Relaxed structures from a DFT study of interstitial H in amorphous In-Ga-Zn oxide (In:Ga:Zn = 2:1:2)

They can include metastable forms and reference structures, such as a clean host or a free molecule. Learned potentials proposed many of the starting structures, and made any amorphous part.

A periodic cell (Ga14HIn28O91Zn28, charge +1), relaxed in HSE06:
162
Lattice="12.817 0 0 0 12.817 0 0 0 12.817" pbc="T T T"
O 2.142 5.963 0.123
Ga 3.265 7.43 0.057
Zn 8.372 7.9 0.056
O 2.313 8.951 0.099
Ga 0.687 12.765 0.126
In 3.508 1.86 0.267
O 5.767 8.954 0.349
Zn 10.662 10.96 0.648
O 6.986 11.833 0.566
O 8.791 9.634 0.722
O 7.634 6.224 0.777
O 11.936 9.45 0.921
O 11.933 12.467 0.937
O 2.257 3.362 0.965
O 2.18 0.462 1.09
O 4.139 11.232 1.139
Zn 10.968 7.777 1.208
O 12.217 2.792 1.279
Ga 5.825 10.52 1.325
O 9.146 1.388 1.373
O 5.258 1.778 1.381
Zn 11.04 4.384 1.392
O 12.054 6.092 1.44
Zn 5.893 7.266 1.398
Zn 11.135 1.188 1.677
Zn 2.982 5.098 1.76
O 3.96 7.061 1.765
Zn 8.232 12.42 1.96
Ga 0.998 3.014 2.187
Ga 2.917 12.016 2.252
O 9.745 11.216 2.516
O 9.685 7.85 2.637
Zn 0.143 9.639 2.551
Ga 5.578 2.974 2.704
Ga 8.823 9.553 2.684
O 6.978 10.117 2.706
O 1.342 11.184 2.695
O 4.465 4.449 2.789
In 8.165 5.68 2.801
O 7.258 3.704 2.904
O 9.874 4.236 2.936
O 1.2 8.128 3.039
O 1.318 4.691 3.139
In 8.778 2.27 3.348
In 0.233 6.411 3.257
O 6.468 7.03 3.277
Zn 3.099 8.223 3.311
O 7.686 0.434 3.6
O 10.691 1.194 3.593
O 1.327 2.042 3.718
O 4.252 9.637 3.896
O 3.31 12.573 3.93
In 4.949 5.841 4.21
In 10.721 11.963 4.204
In 6.268 9.099 4.329
O 12.133 10.302 4.304
O 5.305 2.243 4.378
Ga 0.855 11.523 4.42
Zn 12.312 1.729 4.549
Zn 10.12 7.656 4.58
O 8.688 9.223 4.635
In 3.372 1.663 4.786
O 8.895 6.086 4.779
O 11.707 6.153 4.774
Zn 1.189 3.853 4.924
O 3.362 6.91 4.862
In 10.291 4.49 5.018
Ga 7.45 12.286 5.138
O 12.543 12.762 5.176
O 8.748 2.962 5.405
O 12.152 3.413 5.44
In 3.856 11.085 5.402
Zn 6.663 3.189 5.488
O 6.13 11.01 5.486
O 9.229 11.869 5.629
O 6.223 5.156 5.652
O 1.733 10.73 5.787
O 2.706 3.301 5.877
Zn 7.514 6.676 5.948
O 6.21 8.074 6.085
O 10.963 8.275 6.328
O 3.81 0.303 6.443
In 0.035 9.545 6.404
O 7.306 0.693 6.514
In 9.572 9.94 6.452
O 0.973 7.684 6.581
In 3.089 7.566 6.797
In 12.129 6.456 6.865
In 9.034 1.599 7.109
O 3.852 9.604 7.083
O 11.052 1.623 7.154
O 10.676 4.808 7.163
O 11.378 10.892 7.171
Zn 12.066 12.749 7.192
O 5.839 3.035 7.258
Ga 11.918 3.261 7.434
In 5.979 9.654 7.446
In 5.508 0.981 7.451
O 0.61 4.525 7.538
In 2.702 4.03 7.811
In 5.911 5.035 7.77
O 3.944 5.793 7.812
Zn 2.538 0.687 7.871
O 7.765 6.187 7.888
O 8.11 9.851 7.923
O 0.689 0.668 8.196
O 5.743 11.611 8.272
In 9.19 4.819 8.617
O 3.381 2.29 8.673
O 8.578 2.923 8.653
O 0.624 9.796 8.734
O 2.649 7.951 8.937
In 2.786 10.059 8.884
Zn 7.635 11.507 8.998
O 12.271 6.501 9.054
O 6.061 8.273 9.061
Zn 11.458 10.218 9.061
O 8.896 0.135 9.222
In 8.17 8.043 9.219
O 2.839 12.104 9.309
O 11.899 3.433 9.358
Zn 0.786 7.952 9.445
O 10.219 8.766 9.38
O 5.978 1.128 9.469
Ga 0.293 4.866 9.513
O 5.816 4.436 9.821
O 2.16 4.965 9.765
Zn 3.535 6.446 9.781
Zn 7.802 1.701 9.919
O 11.672 11.905 9.953
In 0.838 12.531 10.035
In 4.745 2.583 10.208
O 9.198 6.06 10.226
In 4.946 12.082 10.196
H 5.689 5.049 10.554
In 10.936 7.309 10.586
Ga 10.154 12.672 10.575
O 4.046 10.188 10.69
O 6.778 11.078 10.76
In 5.629 8.81 11.02
O 7.79 8.704 11.211
O 0.043 7.82 11.329
O 10.37 1.488 11.437
In 12.002 2.745 11.399
O 4.374 7.1 11.404
O 0.623 1.211 11.542
O 0.13 4.601 11.476
O 4.572 0.674 11.683
O 7.474 1.962 11.8
O 3.843 3.427 11.757
Zn 2.205 4.375 11.755
O 1.232 11.304 11.875
O 9.586 11.517 11.874
Ga 8.002 10.607 12.075
Zn 8.947 5.47 12.157
Zn 0.526 9.428 12.374
Zn 3.111 10.601 12.373
O 10.146 7.035 12.459
Ga 9.073 2.241 12.572
O 9.918 3.886 12.614
Zn 0.266 6.271 12.599
Zn 6.248 0.785 12.787

A periodic cell (Ga14HIn28O91Zn28, charge +1), relaxed in r2SCAN:
162
Lattice="12.817 0 0 0 12.817 0 0 0 12.817" pbc="T T T"
Ga 3.274 7.437 0.086
Zn 8.371 7.901 0.079
Ga 0.702 12.78 0.138
O 2.147 5.972 0.155
O 2.316 8.956 0.179
In 3.527 1.893 0.263
O 5.763 8.953 0.371
Zn 10.676 10.981 0.635
O 7.003 11.839 0.553
O 8.809 9.64 0.717
O 7.608 6.23 0.774
O 2.248 3.388 0.939
O 11.926 9.454 0.885
O 11.934 12.486 0.939
O 2.181 0.524 1.112
O 4.176 11.283 1.137
O 12.222 2.799 1.236
Zn 10.977 7.788 1.214
Ga 5.845 10.531 1.33
O 9.154 1.39 1.37
O 5.261 1.748 1.419
Zn 11.038 4.394 1.38
Zn 5.894 7.272 1.415
O 12.052 6.098 1.455
Zn 11.14 1.208 1.674
Zn 2.987 5.103 1.782
O 3.962 7.06 1.809
Zn 8.248 12.43 1.941
Ga 0.998 3.014 2.171
Ga 2.916 12.031 2.214
Zn 0.151 9.65 2.491
O 9.759 11.236 2.504
O 9.672 7.845 2.631
O 1.331 11.18 2.576
Ga 5.577 2.954 2.74
Ga 8.839 9.575 2.68
O 6.998 10.147 2.71
O 4.438 4.415 2.829
In 8.171 5.677 2.797
O 7.251 3.702 2.923
O 9.887 4.234 2.934
O 1.333 4.697 3.126
O 1.185 8.186 3.167
In 0.249 6.424 3.263
O 6.473 7.035 3.288
Zn 3.102 8.25 3.325
In 8.787 2.274 3.357
O 7.702 0.423 3.592
O 10.72 1.222 3.597
O 1.332 2.063 3.717
O 4.273 9.662 3.875
O 3.048 12.539 3.983
In 4.94 5.841 4.231
O 12.134 10.334 4.193
In 10.76 11.986 4.188
In 6.297 9.095 4.328
Ga 1.027 11.654 4.332
O 5.314 2.184 4.405
Zn 12.327 1.741 4.585
Zn 10.109 7.647 4.559
O 8.682 9.251 4.633
In 3.347 1.675 4.795
O 8.902 6.084 4.781
O 11.727 6.15 4.79
Zn 1.202 3.891 4.921
O 3.333 6.917 4.87
In 10.303 4.485 5.031
Ga 7.47 12.289 5.139
O 12.615 12.763 5.152
O 8.768 2.946 5.425
In 3.866 11.07 5.432
Zn 6.687 3.156 5.521
O 12.183 3.428 5.451
O 6.149 11.009 5.49
O 6.248 5.139 5.649
O 1.741 10.67 5.694
O 9.273 11.917 5.665
O 2.727 3.349 5.867
Zn 7.527 6.675 5.944
O 6.197 8.049 6.088
In 12.806 9.498 6.059
O 10.944 8.263 6.266
O 3.804 0.29 6.435
O 7.3 0.72 6.489
In 9.597 9.956 6.46
O 0.954 7.756 6.659
In 3.085 7.577 6.817
In 12.142 6.46 6.895
In 9.085 1.521 7.121
O 11.119 1.592 7.133
O 3.864 9.608 7.1
O 11.493 10.823 7.134
O 10.699 4.806 7.175
Zn 12.132 12.701 7.186
O 5.812 3.044 7.269
Ga 11.947 3.255 7.442
In 5.505 0.977 7.456
In 5.999 9.643 7.451
O 0.632 4.549 7.55
In 2.731 4.034 7.824
In 5.936 5.053 7.779
O 3.964 5.814 7.836
Zn 2.564 0.681 7.91
O 7.806 6.194 7.875
O 8.128 9.851 7.929
O 0.727 0.601 8.219
O 5.762 11.607 8.269
O 8.591 2.902 8.632
In 9.212 4.8 8.636
O 3.411 2.285 8.684
In 2.854 10.059 8.945
O 2.644 7.95 8.951
Zn 11.524 10.188 9.039
Zn 7.648 11.514 8.985
O 12.307 6.535 9.08
O 6.067 8.244 9.064
O 8.897 0.153 9.172
In 8.198 8.023 9.214
O 0.728 9.985 9.221
O 2.93 12.124 9.332
O 11.911 3.446 9.359
O 10.263 8.756 9.351
O 6.01 1.124 9.472
Ga 0.313 4.884 9.53
Zn 0.8 8.017 9.519
O 5.898 4.444 9.835
O 2.187 4.964 9.786
Zn 3.545 6.45 9.801
Zn 7.817 1.722 9.921
O 11.623 11.925 9.869
In 0.848 12.344 10.026
In 4.788 2.598 10.224
O 9.194 6.07 10.238
In 4.976 12.097 10.219
Ga 10.148 12.693 10.548
H 5.73 5.059 10.564
In 10.949 7.311 10.614
O 4.085 10.185 10.749
O 6.81 11.079 10.745
In 5.659 8.794 11.036
O 7.821 8.702 11.216
O 10.364 1.511 11.413
In 12.059 2.708 11.396
O 4.376 7.099 11.426
O 0.058 7.797 11.386
O 0.647 1.151 11.502
O 0.15 4.599 11.489
O 4.603 0.714 11.694
O 7.471 1.968 11.8
O 3.908 3.491 11.778
Zn 2.234 4.391 11.77
O 1.265 11.292 11.947
O 9.596 11.552 11.874
Ga 8.026 10.615 12.067
Zn 8.921 5.478 12.159
Zn 0.545 9.437 12.354
Zn 3.13 10.587 12.409
O 10.139 7.027 12.486
Ga 9.079 2.255 12.568
O 9.895 3.91 12.632
Zn 0.269 6.254 12.623
Zn 6.266 0.794 12.81

A periodic cell (Ga14HIn28O91Zn28, charge +1), relaxed in HSE06:
162
Lattice="12.817 0 0 0 12.817 0 0 0 12.817" pbc="T T T"
O 2.147 5.955 0.134
Ga 3.269 7.42 0.072
Zn 8.361 7.914 0.085
O 2.319 8.937 0.139
Ga 0.716 12.771 0.131
In 3.532 1.881 0.263
O 5.773 8.957 0.372
Zn 10.69 10.988 0.646
O 6.999 11.849 0.57
O 8.792 9.652 0.723
O 7.607 6.239 0.799
O 11.937 9.456 0.887
O 11.952 12.497 0.935
O 2.273 3.372 0.969
O 2.199 0.506 1.101
Zn 10.971 7.792 1.193
O 4.172 11.26 1.164
O 12.231 2.813 1.31
Ga 5.854 10.532 1.331
O 9.163 1.404 1.376
O 5.267 1.78 1.399
Zn 11.027 4.382 1.384
O 12.044 6.096 1.442
Zn 5.884 7.275 1.427
Zn 11.153 1.214 1.675
Zn 2.992 5.1 1.776
O 3.948 7.063 1.794
Zn 8.257 12.442 1.952
Ga 1.014 3.029 2.195
Ga 2.919 12.031 2.229
Zn 0.161 9.653 2.498
O 9.761 11.237 2.507
O 9.698 7.881 2.629
O 1.338 11.184 2.593
Ga 5.563 2.962 2.737
Ga 8.838 9.581 2.685
O 6.992 10.135 2.715
O 4.466 4.448 2.821
In 8.138 5.653 2.808
O 9.865 4.239 2.943
O 7.242 3.685 2.976
O 1.336 4.715 3.138
In 0.226 6.418 3.245
O 1.174 8.162 3.151
O 6.46 7.032 3.301
Zn 3.091 8.247 3.338
In 8.801 2.269 3.362
O 7.712 0.432 3.608
O 10.717 1.205 3.599
O 1.343 2.075 3.738
O 4.266 9.656 3.91
O 3.044 12.54 3.999
In 4.93 5.859 4.234
O 12.143 10.338 4.201
In 10.772 11.978 4.18
In 6.291 9.112 4.337
Ga 1.033 11.652 4.344
O 5.279 2.187 4.389
Zn 12.325 1.739 4.571
Zn 10.091 7.649 4.551
O 8.674 9.242 4.635
In 3.34 1.667 4.825
O 8.884 6.084 4.772
O 11.73 6.147 4.787
Zn 1.198 3.893 4.927
O 3.342 6.927 4.892
In 10.295 4.503 5.021
Ga 7.499 12.277 5.143
O 12.616 12.761 5.146
O 8.775 2.958 5.42
O 12.165 3.431 5.44
In 3.864 11.068 5.445
Zn 6.677 3.178 5.471
O 6.149 11.024 5.489
O 9.29 11.868 5.629
O 6.217 5.147 5.651
O 1.742 10.663 5.697
O 2.71 3.333 5.885
Zn 7.505 6.673 5.947
O 6.208 8.079 6.09
In 12.8 9.507 6.059
O 10.946 8.264 6.255
O 3.824 0.29 6.451
O 7.358 0.676 6.522
In 9.598 9.941 6.452
O 0.945 7.774 6.664
In 3.075 7.595 6.821
In 12.14 6.473 6.882
In 9.086 1.585 7.125
O 11.113 1.605 7.133
O 3.869 9.614 7.117
O 11.493 10.811 7.14
O 5.859 3.012 7.24
O 10.684 4.822 7.169
Zn 12.131 12.707 7.173
In 5.548 0.952 7.436
Ga 11.934 3.279 7.409
O 0.621 4.584 7.516
In 6.007 9.653 7.455
In 2.705 4.059 7.815
In 5.914 5.012 7.763
O 3.961 5.81 7.822
Zn 2.582 0.683 7.946
O 7.759 6.186 7.88
O 8.14 9.85 7.922
O 0.741 0.528 8.228
O 5.78 11.605 8.275
In 9.182 4.83 8.609
O 3.38 2.323 8.676
O 8.617 2.924 8.653
O 2.641 7.955 8.942
In 2.868 10.055 8.961
Zn 11.52 10.198 9.041
Zn 7.668 11.515 8.99
O 12.294 6.536 9.069
O 6.081 8.28 9.074
O 8.904 0.162 9.207
In 8.192 8.044 9.225
O 0.745 9.989 9.248
O 11.963 3.427 9.315
O 2.95 12.109 9.349
O 10.254 8.755 9.354
O 5.99 1.131 9.457
Ga 0.309 4.897 9.508
Zn 0.797 8.017 9.519
O 5.859 4.41 9.814
O 2.171 4.983 9.768
Zn 3.546 6.457 9.786
Zn 7.805 1.723 9.915
O 11.621 11.912 9.911
In 0.852 12.293 10.025
In 4.749 2.574 10.207
O 9.193 6.077 10.217
In 4.994 12.09 10.219
H 5.716 5.024 10.542
In 10.937 7.313 10.602
Ga 10.15 12.698 10.572
O 4.106 10.185 10.752
O 6.826 11.1 10.757
In 5.662 8.79 11.045
O 7.811 8.707 11.218
In 12.102 2.66 11.297
O 10.391 1.525 11.424
O 4.38 7.099 11.416
O 0.038 7.775 11.378
O 0.665 1.125 11.484
O 0.144 4.558 11.465
O 4.61 0.705 11.689
O 7.498 1.962 11.799
O 3.869 3.45 11.755
Zn 2.221 4.378 11.755
O 9.594 11.568 11.9
O 1.274 11.284 11.95
Ga 8.027 10.632 12.083
Zn 8.913 5.493 12.153
Zn 0.544 9.42 12.349
Zn 3.138 10.577 12.415
O 10.123 7.044 12.463
Ga 9.094 2.265 12.571
Zn 0.264 6.222 12.608
O 9.852 3.93 12.663
Zn 6.274 0.808 12.799

A periodic cell (Ga14HIn28O91Zn28, charge -1), relaxed in r2SCAN:
162
Lattice="12.817 0 0 0 12.817 0 0 0 12.817" pbc="T T T"
Zn 6.201 0.742 -0.001
O 2.192 5.995 0.11
Ga 3.255 7.523 0.08
Zn 8.365 7.933 0.114
O 2.349 9.072 0.098
Ga 0.673 12.747 0.131
In 3.5 1.772 0.173
O 5.885 8.996 0.378
Zn 10.633 10.945 0.628
O 7.015 11.841 0.599
O 7.565 6.203 0.717
O 8.83 9.714 0.694
O 2.317 3.365 0.892
O 11.896 12.458 0.908
O 11.898 9.435 0.951
O 2.158 0.426 1.099
O 12.214 2.793 1.148
Zn 5.901 7.228 1.34
Zn 10.927 7.75 1.273
O 4.116 11.14 1.265
O 9.149 1.402 1.389
O 5.241 1.821 1.371
Zn 11.021 4.395 1.382
O 12.028 6.073 1.411
Ga 5.837 10.546 1.362
Zn 11.137 1.189 1.668
Zn 2.953 5.151 1.781
O 3.994 7.124 1.76
Zn 8.25 12.446 1.979
Ga 1.012 3.067 2.099
Ga 2.875 11.995 2.285
O 9.316 7.74 2.413
O 9.747 11.223 2.537
Zn 0.095 9.605 2.613
Ga 8.779 9.565 2.649
Ga 5.582 3.023 2.69
O 1.282 11.185 2.733
O 4.471 4.504 2.76
In 8.223 5.763 2.785
O 6.986 10.176 2.771
O 7.28 3.75 2.887
O 1.303 8.143 2.86
O 9.936 4.222 2.978
O 1.279 4.725 3.029
Zn 3.146 8.308 3.233
In 0.192 6.514 3.256
O 6.48 7.066 3.274
In 8.788 2.305 3.369
O 1.294 1.98 3.548
H 11.595 7.86 3.454
O 7.697 0.451 3.628
O 10.711 1.191 3.579
O 4.241 9.728 3.906
O 3.275 12.615 3.936
In 4.965 5.857 4.228
In 10.688 11.968 4.25
In 6.2 9.078 4.314
Zn 12.415 1.671 4.448
O 5.265 2.333 4.393
Zn 10.247 7.759 4.436
O 12.117 10.307 4.364
Ga 0.827 11.519 4.47
O 8.866 9.227 4.595
In 3.271 1.759 4.693
O 9.127 6.147 4.77
O 3.426 7.048 4.771
Zn 0.889 4.122 4.969
O 12.248 5.64 4.984
In 10.375 4.425 5.088
Ga 7.429 12.32 5.179
O 12.518 12.758 5.249
In 3.852 11.158 5.434
O 8.745 2.963 5.451
Zn 6.664 3.189 5.536
O 6.145 11.008 5.517
O 12.069 3.13 5.596
O 6.381 5.199 5.581
O 2.506 3.402 5.685
O 9.199 11.9 5.716
O 1.735 10.739 5.833
Zn 7.691 6.736 5.878
O 6.333 8.091 6.093
O 11.017 8.182 6.325
O 3.776 0.363 6.393
O 7.197 0.795 6.49
In 0.049 9.513 6.454
In 9.613 9.906 6.474
O 1.004 7.678 6.594
In 3.095 7.615 6.751
In 12.178 6.402 6.96
O 3.884 9.643 7.091
In 8.959 1.589 7.189
O 10.684 4.739 7.241
O 11.388 10.852 7.219
O 5.837 3.157 7.338
Zn 12.007 12.73 7.253
O 10.947 1.53 7.442
O 3.884 5.787 7.374
In 6.008 9.701 7.444
In 5.408 1.087 7.494
Ga 11.914 3.137 7.55
In 2.681 4.093 7.638
O 0.579 4.483 7.574
In 5.905 5.259 7.668
Zn 2.476 0.695 7.789
O 7.862 6.285 7.832
O 8.138 9.883 7.946
O 0.653 0.747 8.181
O 5.758 11.714 8.271
O 3.4 2.321 8.451
In 9.157 4.82 8.632
O 8.453 2.946 8.731
O 0.652 9.715 8.784
In 2.809 10.013 8.932
O 2.782 7.866 8.984
Zn 7.634 11.511 9.017
O 12.345 6.473 9.126
O 6.071 8.313 9.052
Zn 11.509 10.189 9.127
O 8.832 0.186 9.227
In 8.194 8.039 9.233
O 2.814 12.119 9.241
O 10.267 8.748 9.382
O 11.962 3.391 9.452
Zn 0.934 7.862 9.545
O 5.813 1.281 9.575
Ga 0.379 4.816 9.552
O 5.362 5.049 9.647
O 2.256 4.956 9.717
In 4.791 3.086 9.842
Zn 3.827 6.341 9.828
O 11.669 11.955 9.882
Zn 7.697 1.687 9.977
In 0.851 12.578 10.027
O 9.19 6.077 10.239
In 4.907 12.161 10.183
Ga 10.156 12.729 10.539
In 10.98 7.29 10.62
O 4.055 10.225 10.681
O 6.772 11.115 10.754
In 5.651 8.856 11.038
O 7.827 8.735 11.219
O 0.091 7.834 11.377
O 10.368 1.516 11.451
In 12.036 2.773 11.531
O 0.215 4.622 11.509
O 4.399 7.221 11.496
O 0.653 1.218 11.567
O 3.777 3.206 11.558
Zn 2.304 4.389 11.751
O 1.216 11.314 11.849
O 9.597 11.545 11.817
O 7.437 1.927 11.855
O 4.48 0.199 11.987
Ga 8.006 10.638 12.056
Zn 8.882 5.504 12.152
Zn 0.538 9.446 12.443
Zn 3.168 10.754 12.369
O 10.129 7.05 12.474
Ga 9.053 2.251 12.58
O 9.868 3.916 12.628
Zn 0.301 6.276 12.634

A periodic cell (Ga14HIn28O91Zn28, charge -1), relaxed in HSE06:
162
Lattice="12.817 0 0 0 12.817 0 0 0 12.817" pbc="T T T"
O 2.193 5.976 0.101
Ga 3.259 7.498 0.072
Zn 8.363 7.939 0.114
O 2.34 9.036 0.091
Ga 0.684 12.732 0.131
In 3.511 1.761 0.191
O 5.876 9.004 0.374
Zn 10.641 10.943 0.641
O 7.014 11.85 0.615
O 7.557 6.208 0.724
O 8.81 9.716 0.702
O 2.327 3.344 0.915
O 11.912 12.458 0.914
O 11.9 9.427 0.956
O 2.169 0.414 1.098
O 12.219 2.792 1.151
Zn 5.894 7.237 1.344
Zn 10.914 7.743 1.265
O 4.116 11.142 1.27
O 9.147 1.42 1.39
O 5.256 1.851 1.355
Zn 11.014 4.384 1.37
O 12.022 6.068 1.395
Ga 5.841 10.552 1.357
Zn 11.137 1.188 1.656
Zn 2.949 5.134 1.779
O 3.985 7.126 1.758
Zn 8.253 12.456 1.993
Ga 1.007 3.063 2.103
Ga 2.877 11.992 2.299
O 9.3 7.736 2.401
O 9.741 11.221 2.534
Zn 0.099 9.596 2.619
Ga 5.58 3.037 2.684
Ga 8.772 9.561 2.655
O 1.29 11.179 2.741
O 4.488 4.528 2.753
In 8.216 5.776 2.785
O 6.974 10.161 2.775
O 7.276 3.755 2.933
O 1.288 8.128 2.906
O 9.928 4.231 2.979
O 1.266 4.731 3.02
In 0.168 6.503 3.237
Zn 3.135 8.301 3.249
O 6.474 7.077 3.278
In 8.801 2.31 3.366
H 11.585 7.85 3.421
O 7.708 0.465 3.644
O 10.707 1.176 3.569
O 1.282 2.009 3.573
O 4.217 9.744 3.923
O 3.249 12.623 3.955
In 4.967 5.876 4.211
In 10.693 11.956 4.232
In 6.162 9.101 4.315
O 5.239 2.336 4.371
Zn 10.247 7.757 4.444
O 12.121 10.307 4.368
Zn 12.394 1.669 4.457
Ga 0.828 11.513 4.471
O 8.909 9.237 4.587
In 3.269 1.759 4.718
O 9.11 6.15 4.769
O 3.463 7.069 4.803
Zn 0.89 4.108 4.947
O 12.237 5.659 4.979
In 10.37 4.447 5.075
Ga 7.455 12.314 5.184
O 12.511 12.75 5.232
O 8.753 2.975 5.438
In 3.843 11.168 5.447
Zn 6.661 3.219 5.477
O 6.139 11.029 5.513
O 12.052 3.152 5.579
O 6.346 5.218 5.584
O 2.503 3.402 5.694
O 9.22 11.867 5.684
O 1.731 10.737 5.833
Zn 7.666 6.735 5.885
O 6.362 8.141 6.081
O 11.035 8.183 6.332
O 3.793 0.368 6.411
O 7.253 0.748 6.531
In 0.054 9.516 6.452
In 9.626 9.904 6.467
O 1.011 7.694 6.632
In 3.1 7.622 6.771
In 12.188 6.41 6.95
O 3.891 9.649 7.102
In 8.965 1.646 7.182
O 10.67 4.754 7.236
O 11.397 10.84 7.219
Zn 12.008 12.736 7.237
O 5.876 3.124 7.281
O 10.95 1.547 7.414
O 3.879 5.791 7.399
In 6.02 9.72 7.442
In 5.449 1.073 7.476
Ga 11.893 3.167 7.529
In 2.659 4.112 7.633
O 0.567 4.501 7.559
In 5.888 5.201 7.662
Zn 2.505 0.698 7.841
O 7.817 6.277 7.84
O 8.156 9.89 7.936
O 0.67 0.664 8.194
O 5.77 11.712 8.284
O 3.386 2.358 8.439
In 9.136 4.848 8.613
O 8.471 2.969 8.73
O 0.674 9.735 8.812
In 2.831 10.01 8.944
O 2.788 7.875 8.988
Zn 7.652 11.519 9.019
O 12.335 6.471 9.118
O 6.087 8.354 9.056
Zn 11.51 10.189 9.122
In 8.189 8.061 9.236
O 8.845 0.195 9.258
O 2.836 12.104 9.272
O 11.988 3.375 9.43
O 10.258 8.747 9.389
Ga 0.369 4.819 9.542
Zn 0.928 7.868 9.529
O 5.807 1.29 9.552
O 5.342 4.992 9.631
O 2.237 4.96 9.711
Zn 3.829 6.327 9.817
In 4.749 3.051 9.861
O 11.661 11.934 9.922
Zn 7.697 1.694 9.963
In 0.849 12.518 10.03
O 9.189 6.086 10.22
In 4.926 12.154 10.194
In 10.97 7.292 10.609
Ga 10.158 12.728 10.565
O 4.072 10.222 10.692
O 6.789 11.132 10.763
In 5.654 8.85 11.041
O 7.816 8.739 11.219
O 0.075 7.814 11.367
O 10.387 1.524 11.468
In 12.071 2.734 11.487
O 0.205 4.591 11.498
O 4.406 7.216 11.487
O 0.656 1.179 11.552
O 3.734 3.172 11.557
Zn 2.285 4.373 11.745
O 7.457 1.934 11.843
O 9.595 11.555 11.847
O 1.219 11.294 11.86
O 4.509 0.231 11.972
Zn 8.868 5.515 12.14
Ga 8.006 10.647 12.068
Zn 0.531 9.421 12.44
Zn 3.163 10.711 12.381
O 10.12 7.056 12.454
Ga 9.06 2.264 12.579
O 9.833 3.933 12.641
Zn 0.3 6.254 12.618
Zn 6.22 0.758 12.808

A periodic cell (Ga14HIn28O91Zn28, charge -1), relaxed in r2SCAN:
162
Lattice="12.817 0 0 0 12.817 0 0 0 12.817" pbc="T T T"
Zn 6.233 0.763 0.017
O 2.196 5.976 0.122
Ga 3.261 7.497 0.098
Zn 8.353 7.931 0.134
Ga 0.697 12.745 0.141
In 3.532 1.788 0.167
O 2.336 9.031 0.169
O 5.882 8.991 0.403
Zn 10.654 10.957 0.627
O 7.028 11.847 0.603
O 7.537 6.203 0.73
O 8.831 9.714 0.693
O 2.335 3.368 0.893
O 11.888 9.42 0.913
O 11.909 12.471 0.907
O 2.173 0.48 1.106
O 12.232 2.791 1.127
Zn 10.919 7.744 1.266
O 4.139 11.166 1.284
O 9.158 1.409 1.389
O 5.251 1.818 1.399
Zn 11.016 4.38 1.36
O 12.02 6.063 1.401
Zn 5.888 7.231 1.371
Ga 5.856 10.554 1.367
Zn 11.147 1.201 1.658
Zn 2.962 5.138 1.798
O 3.979 7.113 1.796
Zn 8.269 12.455 1.976
Ga 1.02 3.068 2.089
Ga 2.872 12.018 2.255
O 9.297 7.741 2.406
Zn 0.123 9.62 2.529
O 9.758 11.229 2.529
Ga 8.785 9.58 2.64
O 1.269 11.195 2.605
Ga 5.571 3.012 2.727
O 4.464 4.495 2.808
In 8.201 5.74 2.782
O 6.997 10.195 2.775
O 7.27 3.734 2.936
O 9.941 4.221 2.976
O 1.275 4.735 3.02
O 1.279 8.187 3.035
In 0.177 6.514 3.238
O 6.471 7.062 3.296
Zn 3.149 8.322 3.263
In 8.805 2.303 3.377
H 11.565 7.84 3.42
O 7.72 0.445 3.636
O 10.731 1.2 3.577
O 1.296 2.008 3.557
O 4.274 9.737 3.911
O 3.002 12.564 4.007
O 12.139 10.35 4.244
In 10.731 11.981 4.224
In 4.942 5.876 4.258
In 6.241 9.087 4.325
O 5.246 2.275 4.411
Zn 10.196 7.737 4.385
Ga 0.975 11.624 4.373
Zn 12.421 1.683 4.465
O 8.834 9.228 4.59
In 3.244 1.749 4.73
O 9.1 6.129 4.758
O 3.396 7.059 4.808
Zn 0.9 4.146 4.962
O 12.269 5.67 5.001
In 10.381 4.438 5.083
Ga 7.47 12.307 5.184
O 12.584 12.751 5.213
O 8.764 2.957 5.46
Zn 6.673 3.172 5.535
O 6.168 11.01 5.525
In 3.852 11.125 5.463
O 12.075 3.156 5.585
O 6.367 5.181 5.583
O 2.506 3.416 5.692
O 1.738 10.65 5.717
O 9.251 11.888 5.71
Zn 7.676 6.722 5.878
O 6.327 8.084 6.1
In 12.808 9.463 6.093
O 10.996 8.154 6.236
O 3.793 0.337 6.398
O 7.242 0.776 6.498
In 9.628 9.894 6.467
In 3.075 7.628 6.788
O 0.969 7.772 6.759
In 12.175 6.417 6.984
O 3.894 9.642 7.118
In 9.007 1.572 7.194
O 10.685 4.748 7.242
O 11.486 10.762 7.166
Zn 12.06 12.675 7.229
O 5.851 3.133 7.337
O 11.008 1.504 7.404
O 3.884 5.792 7.378
In 5.443 1.052 7.487
Ga 11.915 3.152 7.532
In 6.027 9.696 7.452
In 2.68 4.099 7.645
O 0.584 4.51 7.567
In 5.902 5.241 7.665
O 7.857 6.277 7.827
Zn 2.524 0.669 7.867
O 8.162 9.873 7.942
O 0.701 0.573 8.214
O 5.786 11.699 8.281
O 3.401 2.328 8.449
In 9.149 4.819 8.629
O 8.489 2.933 8.726
O 2.788 7.859 9.008
In 2.887 9.997 9
Zn 7.662 11.508 9.01
O 12.359 6.485 9.144
O 6.082 8.313 9.063
Zn 11.569 10.137 9.08
O 8.845 0.193 9.216
In 8.206 8.03 9.233
O 10.295 8.71 9.34
O 0.761 9.902 9.251
O 2.917 12.104 9.287
O 11.992 3.379 9.426
O 5.831 1.273 9.566
Ga 0.389 4.824 9.551
O 5.371 5.038 9.644
Zn 0.937 7.912 9.586
O 2.267 4.952 9.719
In 4.803 3.07 9.835
Zn 3.836 6.327 9.839
O 11.617 11.916 9.844
Zn 7.709 1.687 9.972
In 0.857 12.321 10.021
O 9.179 6.076 10.236
In 4.948 12.156 10.216
Ga 10.162 12.729 10.537
In 10.975 7.28 10.633
O 4.106 10.208 10.755
O 6.812 11.12 10.751
In 5.681 8.824 11.062
O 7.844 8.727 11.223
O 10.384 1.529 11.438
O 0.083 7.782 11.413
O 0.673 1.113 11.504
In 12.119 2.69 11.471
O 0.235 4.575 11.502
O 4.408 7.202 11.515
O 3.819 3.231 11.566
Zn 2.323 4.384 11.749
O 7.456 1.929 11.849
O 9.6 11.581 11.848
O 1.252 11.275 11.934
O 4.53 0.229 12.002
Zn 8.847 5.509 12.149
Ga 8.024 10.652 12.064
Zn 0.544 9.423 12.404
Zn 3.176 10.689 12.417
O 10.106 7.041 12.477
Ga 9.072 2.258 12.575
Zn 0.303 6.226 12.633
O 9.819 3.938 12.656
